Relaxed structures from a DFT study of these cases:
- W in place of one Si atom in the top plane of the Ni/Si-terminated NiSi(111) surface; axes b < a < c
- W in place of one Si atom 0.3 Å below the Ni/Si-terminated NiSi(111) surface; axes b < a < c
- W in place of one Si atom 2.5 Å below the Ni/Si-terminated NiSi(111) surface; axes b < a < c
- W in place of one Si atom 4.9 Å below the Ni/Si-terminated NiSi(111) surface; axes b < a < c

They can include metastable forms, forms that only their symmetry keeps from distorting, and reference structures, such as a clean host or a free molecule. Many lattices were held, and may come from another functional. Learned potentials proposed many of the starting structures, and made any amorphous part.

A slab (36 Ni, 39 Si and 1 W atoms), relaxed in rev-vdW-DF2 with the first 26 atoms held:
76
Lattice="10.154 0 0 -0.47 7.5943 0 0 0 24.3" pbc="T T F"
Si 8.977 0.833 5.5
Si 3.665 4.63 5.5
Ni 1.128 0.699 5.714
Ni 5.97 4.496 5.714
Si 5.958 2.223 5.849
Si 0.646 6.02 5.849
Si 3.379 1.497 5.925
Si 8.221 5.294 5.925
Ni 8.209 3.022 6.06
Ni 2.897 6.819 6.06
Si 0.36 2.887 6.274
Si 5.202 6.684 6.274
Ni 7.278 0.711 7.01
Ni 1.966 4.508 7.01
Ni 4.285 3.147 7.279
Ni 9.127 6.944 7.279
Si 1.049 0.97 8.015
Si 5.891 4.768 8.015
Ni 3.354 0.836 8.229
Ni 8.196 4.633 8.229
Si 5.605 1.635 8.44
Si 8.184 2.361 8.365
Si 0.293 5.432 8.44
Si 2.872 6.158 8.365
Ni 0.281 3.159 8.575
Ni 5.123 6.956 8.575
Si 2.582 3.018 8.763
Si 7.43 6.82 8.779
Ni 4.184 4.657 9.534
Ni 9.511 0.851 9.565
Ni 6.511 3.301 9.795
Ni 1.178 7.082 9.824
Si 3.231 1.127 10.537
Si 8.102 4.943 10.521
Ni 5.56 0.992 10.694
Ni 0.253 4.797 10.784
Si 0.242 2.51 10.905
Si 5.063 6.32 10.871
Si 7.815 1.77 10.959
Si 2.489 5.569 10.99
Ni 2.459 3.309 11.072
Ni 7.324 7.102 11.101
Si 4.776 3.181 11.259
Si 9.639 6.971 11.369
Ni 6.377 4.809 12.021
Ni 1.56 0.995 12.107
Ni 8.691 3.457 12.268
Ni 3.38 7.226 12.275
Si 5.521 1.318 12.941
Si 0.125 5.047 13.153
Ni 7.784 1.159 13.3
Ni 2.435 4.965 13.329
Si 2.334 2.752 13.4
Si 4.672 5.697 13.432
Si 7.201 6.485 13.426
Si 10.004 1.935 13.458
Ni 4.656 3.451 13.539
Ni 9.489 7.223 13.67
Si 6.972 3.338 13.758
Si 1.686 7.089 13.947
Ni 3.713 1.229 14.224
Ni 8.485 4.966 14.554
Ni 5.37 7.42 14.748
Ni 0.715 3.503 14.977
Ni 9.614 1.343 15.637
Si 7.26 1.42 15.636
Ni 4.365 5.049 15.652
Si 4.515 2.612 15.886
Ni 6.538 3.633 15.926
Si 2.067 5.118 15.878
Si 1.885 1.691 15.956
Si 6.485 5.895 16.081
Si 8.652 6.797 16.078
Ni 0.701 7.105 16.062
W 3.174 7.368 16.082
Si 8.801 3.367 16.201

A slab (36 Ni, 39 Si and 1 W atoms), relaxed in rev-vdW-DF2 with the first 26 atoms held:
76
Lattice="10.154 0 0 -0.47 7.5943 0 0 0 24.3" pbc="T T F"
Si 8.977 0.833 5.5
Si 3.665 4.63 5.5
Ni 1.128 0.699 5.714
Ni 5.97 4.496 5.714
Si 5.958 2.223 5.849
Si 0.646 6.02 5.849
Si 3.379 1.497 5.925
Si 8.221 5.294 5.925
Ni 8.209 3.022 6.06
Ni 2.897 6.819 6.06
Si 0.36 2.887 6.274
Si 5.202 6.684 6.274
Ni 7.278 0.711 7.01
Ni 1.966 4.508 7.01
Ni 4.285 3.147 7.279
Ni 9.127 6.944 7.279
Si 1.049 0.97 8.015
Si 5.891 4.768 8.015
Ni 3.354 0.836 8.229
Ni 8.196 4.633 8.229
Si 5.605 1.635 8.44
Si 8.184 2.361 8.365
Si 0.293 5.432 8.44
Si 2.872 6.158 8.365
Ni 0.281 3.159 8.575
Ni 5.123 6.956 8.575
Si 2.588 3.026 8.794
Si 7.428 6.813 8.768
Ni 9.509 0.854 9.54
Ni 4.183 4.663 9.553
Ni 6.494 3.303 9.793
Ni 1.189 7.085 9.795
Si 3.253 1.115 10.544
Si 8.086 4.918 10.532
Ni 5.572 1.003 10.738
Ni 0.246 4.793 10.723
Si 7.839 1.793 10.923
Si 0.247 2.517 10.885
Si 5.049 6.323 10.903
Si 2.488 5.581 11.019
Ni 2.481 3.314 11.127
Ni 7.305 7.098 11.067
Si 4.782 3.18 11.291
Si 9.624 6.966 11.288
Ni 1.554 1.007 12.047
Ni 6.384 4.799 12.049
Ni 8.732 3.434 12.31
Ni 3.403 7.243 12.358
Si 5.456 1.323 13.019
Si 0.153 5.098 13.043
Ni 7.743 1.138 13.173
Ni 2.484 4.972 13.359
Si 7.261 6.454 13.396
Si 10.002 1.865 13.471
Si 2.373 2.691 13.506
Si 4.761 5.715 13.479
Ni 4.669 3.442 13.564
Ni 9.466 7.226 13.556
Si 7.007 3.357 13.811
Si 1.642 7.195 13.817
Ni 3.782 1.26 14.549
Ni 8.578 4.944 14.556
Ni 0.552 3.589 14.707
Ni 5.68 7.519 14.803
Si 7.749 1.424 15.509
Ni 0.553 6.089 15.528
W 3.428 6.462 15.515
Ni 10.04 1.151 15.74
Si 2.217 4.392 15.885
Si 8.415 6.747 15.902
Ni 6.904 3.588 16.042
Ni 4.373 3.84 16.034
Si 5.347 1.828 16.071
Si 2.097 0.487 16.199
Si 5.751 5.603 16.206
Si 9.173 3.328 16.352

A slab (36 Ni, 39 Si and 1 W atoms), relaxed in rev-vdW-DF2 with the first 26 atoms held:
76
Lattice="10.154 0 0 -0.47 7.5943 0 0 0 24.3" pbc="T T F"
Si 8.977 0.833 5.5
Si 3.665 4.63 5.5
Ni 1.128 0.699 5.714
Ni 5.97 4.496 5.714
Si 5.958 2.223 5.849
Si 0.646 6.02 5.849
Si 3.379 1.497 5.925
Si 8.221 5.294 5.925
Ni 8.209 3.022 6.06
Ni 2.897 6.819 6.06
Si 0.36 2.887 6.274
Si 5.202 6.684 6.274
Ni 7.278 0.711 7.01
Ni 1.966 4.508 7.01
Ni 4.285 3.147 7.279
Ni 9.127 6.944 7.279
Si 1.049 0.97 8.015
Si 5.891 4.768 8.015
Ni 3.354 0.836 8.229
Ni 8.196 4.633 8.229
Si 5.605 1.635 8.44
Si 8.184 2.361 8.365
Si 0.293 5.432 8.44
Si 2.872 6.158 8.365
Ni 0.281 3.159 8.575
Ni 5.123 6.956 8.575
Si 2.585 3.022 8.779
Si 7.422 6.812 8.762
Ni 9.502 0.84 9.539
Ni 4.188 4.651 9.547
Ni 6.501 3.3 9.813
Ni 1.176 7.091 9.811
Si 3.223 1.134 10.53
Si 8.087 4.937 10.524
Ni 5.54 0.991 10.742
Ni 0.253 4.797 10.747
Si 7.798 1.754 10.922
Si 0.209 2.516 10.884
Si 2.503 5.571 10.947
Si 5.051 6.311 10.907
Ni 2.469 3.3 11.106
Ni 7.294 7.099 11.071
Si 4.79 3.181 11.296
Si 9.615 6.979 11.323
Ni 1.508 1.016 12.054
Ni 6.395 4.827 12.089
Ni 8.666 3.407 12.227
Ni 3.339 7.253 12.288
Si 0.115 5.083 13.043
Si 5.4 1.262 13.073
Ni 7.744 1.172 13.245
Ni 2.407 4.965 13.261
Si 2.366 2.678 13.438
Si 7.157 6.557 13.385
Si 9.972 1.936 13.518
Si 4.645 5.768 13.516
Ni 4.594 3.481 13.558
Ni 9.473 7.231 13.644
Si 6.876 3.231 13.767
Si 1.642 7.146 13.828
Ni 8.361 4.89 14.225
Ni 3.732 1.213 14.611
Ni 0.706 3.686 14.842
Ni 5.581 7.448 14.898
Ni 9.89 1.256 15.731
Si 7.541 1.474 15.687
Si 2.229 5.222 15.691
Ni 4.651 5.212 15.759
Si 4.579 2.961 15.917
W 9.636 5.935 15.932
Si 1.999 2.113 16.011
Ni 6.756 3.7 15.967
Si 7.064 6.027 15.997
Ni 1.45 7.442 16.024
Si 9.054 3.415 16.272
Si 3.71 7.215 16.277

A slab (36 Ni, 39 Si and 1 W atoms), relaxed in rev-vdW-DF2 with the first 26 atoms held:
76
Lattice="10.154 0 0 -0.47 7.5943 0 0 0 24.3" pbc="T T F"
Si 8.977 0.833 5.5
Si 3.665 4.63 5.5
Ni 1.128 0.699 5.714
Ni 5.97 4.496 5.714
Si 5.958 2.223 5.849
Si 0.646 6.02 5.849
Si 3.379 1.497 5.925
Si 8.221 5.294 5.925
Ni 8.209 3.022 6.06
Ni 2.897 6.819 6.06
Si 0.36 2.887 6.274
Si 5.202 6.684 6.274
Ni 7.278 0.711 7.01
Ni 1.966 4.508 7.01
Ni 4.285 3.147 7.279
Ni 9.127 6.944 7.279
Si 1.049 0.97 8.015
Si 5.891 4.768 8.015
Ni 3.354 0.836 8.229
Ni 8.196 4.633 8.229
Si 5.605 1.635 8.44
Si 8.184 2.361 8.365
Si 0.293 5.432 8.44
Si 2.872 6.158 8.365
Ni 0.281 3.159 8.575
Ni 5.123 6.956 8.575
Si 2.582 3.028 8.777
Si 7.425 6.811 8.775
Ni 9.492 0.857 9.531
Ni 4.192 4.652 9.553
Ni 6.503 3.29 9.83
Ni 1.196 7.1 9.778
Si 3.231 1.155 10.528
Si 8.085 4.904 10.551
Ni 5.547 1.015 10.738
Ni 0.253 4.767 10.712
Si 0.198 2.504 10.91
Si 2.501 5.583 10.946
Si 5.054 6.328 10.895
Si 7.806 1.763 11.014
Ni 2.457 3.314 11.1
Ni 7.296 7.096 11.086
Si 9.626 6.958 11.221
Si 4.784 3.191 11.329
Ni 1.532 1.039 12.049
Ni 6.382 4.834 12.089
Ni 8.715 3.411 12.328
Ni 3.376 7.272 12.266
Si 0.132 5.072 13.003
Si 5.455 1.291 13.078
Ni 2.429 4.981 13.242
Ni 7.783 1.182 13.363
Si 2.348 2.723 13.426
Si 7.181 6.536 13.437
Ni 9.541 7.223 13.438
Si 4.67 5.799 13.523
Ni 4.646 3.502 13.604
Si 9.978 1.884 13.782
Si 6.967 3.322 13.814
Si 1.659 7.146 13.766
Ni 8.515 4.977 14.38
Ni 3.698 1.219 14.502
Ni 0.71 3.741 14.845
Ni 5.561 7.473 14.915
Si 2.141 5.33 15.625
W 8.509 7.425 15.607
Ni 4.519 5.244 15.752
Si 7.463 1.649 15.92
Si 4.358 2.98 15.949
Ni 1.137 7.535 15.889
Ni 6.514 3.634 15.999
Si 2.07 2.183 16.064
Si 6.812 5.807 16.193
Si 3.53 7.276 16.211
Ni 10.006 1.919 16.262
Si 8.868 3.889 16.325

A slab (36 Ni, 39 Si and 1 W atoms), relaxed in rev-vdW-DF2 with the first 26 atoms held:
76
Lattice="10.154 0 0 -0.47 7.5943 0 0 0 24.3" pbc="T T F"
Si 8.977 0.833 5.5
Si 3.665 4.63 5.5
Ni 1.128 0.699 5.714
Ni 5.97 4.496 5.714
Si 5.958 2.223 5.849
Si 0.646 6.02 5.849
Si 3.379 1.497 5.925
Si 8.221 5.294 5.925
Ni 8.209 3.022 6.06
Ni 2.897 6.819 6.06
Si 0.36 2.887 6.274
Si 5.202 6.684 6.274
Ni 7.278 0.711 7.01
Ni 1.966 4.508 7.01
Ni 4.285 3.147 7.279
Ni 9.127 6.944 7.279
Si 1.049 0.97 8.015
Si 5.891 4.768 8.015
Ni 3.354 0.836 8.229
Ni 8.196 4.633 8.229
Si 5.605 1.635 8.44
Si 8.184 2.361 8.365
Si 0.293 5.432 8.44
Si 2.872 6.158 8.365
Ni 0.281 3.159 8.575
Ni 5.123 6.956 8.575
Si 2.593 3.018 8.78
Si 7.424 6.821 8.777
Ni 9.501 0.855 9.542
Ni 4.201 4.672 9.579
Ni 6.473 3.297 9.806
Ni 1.191 7.094 9.785
Si 8.057 4.933 10.52
Si 3.255 1.094 10.567
Ni 0.231 4.779 10.666
Ni 5.566 1.013 10.822
Si 7.828 1.805 10.941
Si 0.262 2.501 10.879
Si 2.487 5.588 10.95
Si 5.046 6.35 10.936
Ni 2.492 3.268 11.065
Ni 7.324 7.113 11.101
Si 9.644 6.984 11.278
Si 4.792 3.19 11.364
Ni 1.547 0.963 12.091
Ni 6.377 4.836 12.056
Ni 8.741 3.488 12.27
Ni 3.326 7.239 12.443
Si 0.215 5.112 12.915
Ni 2.562 4.815 13.097
Ni 7.755 1.176 13.209
Si 5.455 1.286 13.164
Si -0.108 2 13.441
Si 2.516 2.533 13.431
Si 7.28 6.481 13.426
Ni 9.477 7.31 13.528
Si 4.732 5.792 13.582
Ni 4.73 3.501 13.669
Si 7.073 3.389 13.829
W 1.587 6.732 14.393
Ni 8.75 5.057 14.532
Ni 0.861 3.798 14.74
Ni 3.849 1.209 14.784
Ni 5.736 7.443 14.943
Si 2.886 4.734 15.427
Ni 0.023 1.499 15.629
Si 7.803 1.461 15.585
Ni 5.054 5.139 15.875
Si 5.015 2.826 15.969
Si 9.591 6.881 15.979
Si 2.197 2.41 16.105
Ni 7.097 3.691 16.055
Si 7.234 6.017 16.061
Si 3.665 6.946 16.149
Si 9.304 3.475 16.28
Ni 2.031 0.248 16.508

A slab (36 Ni, 39 Si and 1 W atoms), relaxed in rev-vdW-DF2 with the first 26 atoms held:
76
Lattice="10.154 0 0 -0.47 7.5943 0 0 0 24.3" pbc="T T F"
Si 8.977 0.833 5.5
Si 3.665 4.63 5.5
Ni 1.128 0.699 5.714
Ni 5.97 4.496 5.714
Si 5.958 2.223 5.849
Si 0.646 6.02 5.849
Si 3.379 1.497 5.925
Si 8.221 5.294 5.925
Ni 8.209 3.022 6.06
Ni 2.897 6.819 6.06
Si 0.36 2.887 6.274
Si 5.202 6.684 6.274
Ni 7.278 0.711 7.01
Ni 1.966 4.508 7.01
Ni 4.285 3.147 7.279
Ni 9.127 6.944 7.279
Si 1.049 0.97 8.015
Si 5.891 4.768 8.015
Ni 3.354 0.836 8.229
Ni 8.196 4.633 8.229
Si 5.605 1.635 8.44
Si 8.184 2.361 8.365
Si 0.293 5.432 8.44
Si 2.872 6.158 8.365
Ni 0.281 3.159 8.575
Ni 5.123 6.956 8.575
Si 2.588 3.03 8.784
Si 7.427 6.82 8.78
Ni 9.505 0.851 9.546
Ni 4.191 4.669 9.569
Ni 6.486 3.296 9.79
Ni 1.193 7.086 9.794
Si 3.248 1.125 10.544
Si 8.064 4.916 10.529
Ni 5.57 1.004 10.737
Ni 0.243 4.786 10.719
Si 7.828 1.794 10.939
Si 0.245 2.515 10.878
Si 5.033 6.344 10.919
Si 2.484 5.59 11.013
Ni 2.479 3.31 11.102
Ni 7.318 7.1 11.105
Si 4.786 3.177 11.306
Si 9.637 6.955 11.275
Ni 1.533 0.976 12.035
Ni 6.346 4.814 12.041
Ni 8.743 3.465 12.279
Ni 3.325 7.267 12.37
Si 5.523 1.288 13.022
Si 0.169 5.098 13.041
Ni 7.77 1.147 13.215
Ni 2.43 4.926 13.302
Si 2.451 2.595 13.428
Si 7.186 6.45 13.431
Si -0.095 1.945 13.455
Ni 9.384 7.252 13.511
Ni 4.714 3.486 13.589
Si 4.634 5.766 13.58
Si 7.029 3.317 13.78
W 1.552 7.134 14.285
Ni 3.883 1.208 14.466
Ni 8.607 4.943 14.514
Ni 0.856 3.585 14.884
Ni 5.629 7.406 14.925
Ni -0.054 1.303 15.631
Si 7.682 1.363 15.615
Si 2.441 5.09 15.725
Ni 4.752 5.132 15.842
Si 4.609 2.863 15.94
Si 9.333 6.698 15.916
Ni 6.831 3.565 15.995
Si 6.99 5.868 16.039
Si 2.252 1.845 16.092
Si 9.106 3.329 16.206
Si 3.615 7.193 16.181
Ni 1.318 7.193 16.662

A slab (36 Ni, 39 Si and 1 W atoms), relaxed in rev-vdW-DF2 with the first 26 atoms held:
76
Lattice="10.154 0 0 -0.47 7.5943 0 0 0 24.3" pbc="T T F"
Si 8.977 0.833 5.5
Si 3.665 4.63 5.5
Ni 1.128 0.699 5.714
Ni 5.97 4.496 5.714
Si 5.958 2.223 5.849
Si 0.646 6.02 5.849
Si 3.379 1.497 5.925
Si 8.221 5.294 5.925
Ni 8.209 3.022 6.06
Ni 2.897 6.819 6.06
Si 0.36 2.887 6.274
Si 5.202 6.684 6.274
Ni 7.278 0.711 7.01
Ni 1.966 4.508 7.01
Ni 4.285 3.147 7.279
Ni 9.127 6.944 7.279
Si 1.049 0.97 8.015
Si 5.891 4.768 8.015
Ni 3.354 0.836 8.229
Ni 8.196 4.633 8.229
Si 5.605 1.635 8.44
Si 8.184 2.361 8.365
Si 0.293 5.432 8.44
Si 2.872 6.158 8.365
Ni 0.281 3.159 8.575
Ni 5.123 6.956 8.575
Si 7.422 6.794 8.744
Si 2.576 3.014 8.759
Ni 9.488 0.823 9.485
Ni 4.164 4.626 9.541
Ni 6.524 3.289 9.817
Ni 1.128 7.107 9.852
Si 3.291 1.146 10.483
Si 8.1 4.965 10.538
Ni 5.549 0.993 10.749
Ni 0.213 4.821 10.816
Si 7.851 1.721 10.923
Si 0.235 2.446 10.884
Si 4.977 6.278 10.897
Si 2.455 5.571 10.955
Ni 7.135 7.051 10.998
Ni 2.465 3.31 11.062
Si 4.785 3.154 11.322
W 9.465 7.143 11.71
Ni 1.682 1.062 12.003
Ni 6.359 4.761 12.039
Ni 8.734 3.393 12.277
Ni 3.365 7.219 12.29
Ni 7.802 1.018 13.141
Si 5.457 1.224 13.089
Si 0.082 5.078 13.148
Ni 2.423 4.919 13.268
Si 2.426 2.679 13.411
Si 7.223 6.372 13.448
Si 10.021 1.731 13.485
Si 4.665 5.678 13.47
Ni 4.69 3.395 13.629
Si 7.016 3.211 13.742
Si 1.571 7.092 13.737
Ni 9.409 7.097 14.145
Ni 3.677 1.104 14.528
Ni 8.497 4.853 14.653
Ni 0.646 3.503 14.792
Ni 5.507 7.318 14.873
Si 7.517 1.279 15.591
Si 2.129 5.064 15.663
Ni 4.525 5.096 15.708
Ni 9.873 1.336 15.866
Ni 6.58 3.499 15.913
Si 1.984 2.005 15.99
Si 4.364 2.867 15.963
Ni 1.236 7.289 15.963
Si 6.827 5.801 16.07
Si 3.52 7.07 16.187
Si 8.851 3.285 16.274
Si 9.115 6.692 16.39
